Relaxed surfaces of CoAl2Cu3O6 (C2/m)

Miller indices refer to the conventional cell with roughly a = 4.9 Å, b = 8.5 Å, c = 5.9 Å, beta = 106.2°. A slab's termination, or an adsorbate's site, needn't be the most stable one. Unless it was free, the lattice is the bulk crystal's, which may come from another functional.

A (13-1) slab (10 Al, 5 Co, 15 Cu and 30 O atoms), relaxed in r2SCAN:
60
Lattice="6.5261 0 0 2.8264 7.667 0 0 0 24.6297" pbc="T T F"
O 4.814 0.764 7.136
O 3.596 3.313 7.12
O 2.352 5.852 7.144
Cu 1.986 2.546 7.614
Cu 6.069 7.637 7.635
Co 9.238 7.614 7.641
Al 5.084 2.465 7.707
Al 3.857 5.008 7.706
Cu 7.286 5.104 7.653
O 5.64 4.301 8.013
O 6.863 1.803 8.059
O 4.449 6.811 8.056
O 4.845 2.327 9.521
O 3.603 4.909 9.52
O 8.929 7.461 9.46
Al 6.527 1.586 9.945
Al 4.074 6.684 9.942
Cu 7.315 6.662 9.893
Cu 3.238 1.577 10.012
Cu 2.004 4.13 9.997
Co 5.287 4.13 9.962
O 1.636 0.792 10.443
O 6.949 3.337 10.481
O 5.718 5.929 10.469
O 6.09 1.375 11.793
O 4.871 3.93 11.819
O 3.638 6.471 11.79
Co 1.233 0.595 12.315
Cu 4.496 0.595 12.315
Cu 3.261 3.139 12.3
Al 6.522 3.143 12.32
Al 5.297 5.714 12.31
Cu 8.558 5.718 12.33
O 1.655 2.387 12.84
O 6.948 4.927 12.811
O 5.729 7.483 12.837
O 4.87 5.521 14.148
O 0.83 0.398 14.187
O 6.101 2.929 14.161
Cu 3.289 4.728 14.633
Cu 8.58 7.28 14.618
Al 1.219 2.173 14.687
Cu 4.504 2.195 14.737
Co 6.532 4.728 14.667
Al 5.292 7.271 14.684
O 1.69 3.949 15.11
O 6.974 6.53 15.108
O 2.89 1.396 15.17
O 0.844 2.046 16.574
O 6.179 4.556 16.617
O 4.956 7.054 16.571
Al 1.436 3.85 16.924
Al 6.735 6.393 16.923
Co 2.581 1.243 16.989
Cu 5.75 1.22 16.995
Cu 4.533 3.753 16.977
Cu 3.306 6.311 17.016
O 4.179 0.426 17.494
O 2.94 3.005 17.486
O 8.223 5.544 17.509

A (100) slab (10 Al, 5 Co, 15 Cu and 30 O atoms), relaxed in r2SCAN:
60
Lattice="5.8782 0 0 0 8.5131 0 0 0 24.6281" pbc="T T F"
O 1.889 0 7.129
O 1.892 2.828 7.136
O 1.892 5.685 7.136
Cu 3.67 0 7.63
Cu 3.653 2.84 7.637
Co 0.807 4.257 7.642
Cu 3.653 5.673 7.637
Al 0.911 1.412 7.706
Al 0.911 7.101 7.706
O 5.493 0 8.008
O 5.471 2.782 8.06
O 5.471 5.731 8.06
O 1.185 1.432 9.519
O 1.153 4.257 9.462
O 1.185 7.081 9.519
Al 5.866 2.831 9.944
Cu 2.952 4.257 9.91
Al 5.866 5.682 9.944
Co 0.008 0 9.962
Cu 2.961 1.393 9.995
Cu 2.961 7.121 9.995
O 4.728 4.257 10.437
O 4.729 1.434 10.479
O 4.729 7.079 10.479
O 0.466 0 11.819
O 0.477 2.833 11.79
O 0.477 5.681 11.79
Cu 2.254 0 12.314
Al 5.193 1.426 12.314
Cu 2.254 2.872 12.314
Co 5.193 4.257 12.314
Cu 2.254 5.642 12.314
Al 5.193 7.087 12.314
O 4.041 0 12.809
O 4.03 2.833 12.838
O 4.03 5.681 12.838
O 5.656 1.434 14.149
O 5.656 7.079 14.149
O 5.657 4.257 14.191
Cu 1.546 1.393 14.633
Cu 1.546 7.121 14.633
Co 4.499 0 14.666
Al 4.519 2.831 14.684
Cu 1.555 4.257 14.718
Al 4.519 5.682 14.684
O 3.323 1.432 15.109
O 3.323 7.081 15.109
O 3.354 4.257 15.166
O 4.892 0 16.62
O 4.914 2.782 16.569
O 4.914 5.731 16.569
Al 3.596 1.412 16.922
Al 3.596 7.101 16.922
Cu 0.837 0 16.998
Cu 0.854 2.84 16.991
Co 3.7 4.257 16.986
Cu 0.854 5.673 16.991
O 2.618 0 17.499
O 2.615 2.828 17.492
O 2.615 5.685 17.492

A (010) slab (6 Al, 3 Co, 9 Cu and 18 O atoms), relaxed in r2SCAN with the first 12 atoms held:
36
Lattice="4.9149 0 0 -1.64 5.6448 0 0 0 25.5175" pbc="T T F"
Co 2.457 0 11.327
O 4.113 0.972 11.327
Cu -0.82 2.822 11.327
O -0.838 4.673 11.327
Al 0 0 12.746
Cu 1.637 2.822 12.719
O 1.629 0.972 12.759
O 1.646 4.673 12.759
Al 2.457 0 14.164
O 4.087 0.972 14.151
Cu -0.82 2.822 14.191
O -0.812 4.673 14.151
O 1.55 1.009 7.125
O 1.725 4.636 7.125
Co 0 0 7.204
Cu 1.637 2.822 7.208
Al 2.457 0 8.381
O 4.08 0.977 8.51
Cu -0.82 2.822 8.476
O -0.805 4.668 8.51
Al 0 0 9.934
O 1.634 0.962 9.895
Cu 1.637 2.822 9.913
O 1.641 4.683 9.895
Co 0 0 15.552
O 1.653 0.968 15.586
Cu 1.637 2.822 15.586
O 1.622 4.677 15.586
Cu -0.82 2.822 16.895
O 4.024 1.002 16.971
O -0.749 4.643 16.971
Al 2.457 0 17.108
Al 0 0 18.17
O 1.448 0.961 18.44
Cu 1.637 2.822 18.377
O 1.827 4.684 18.44
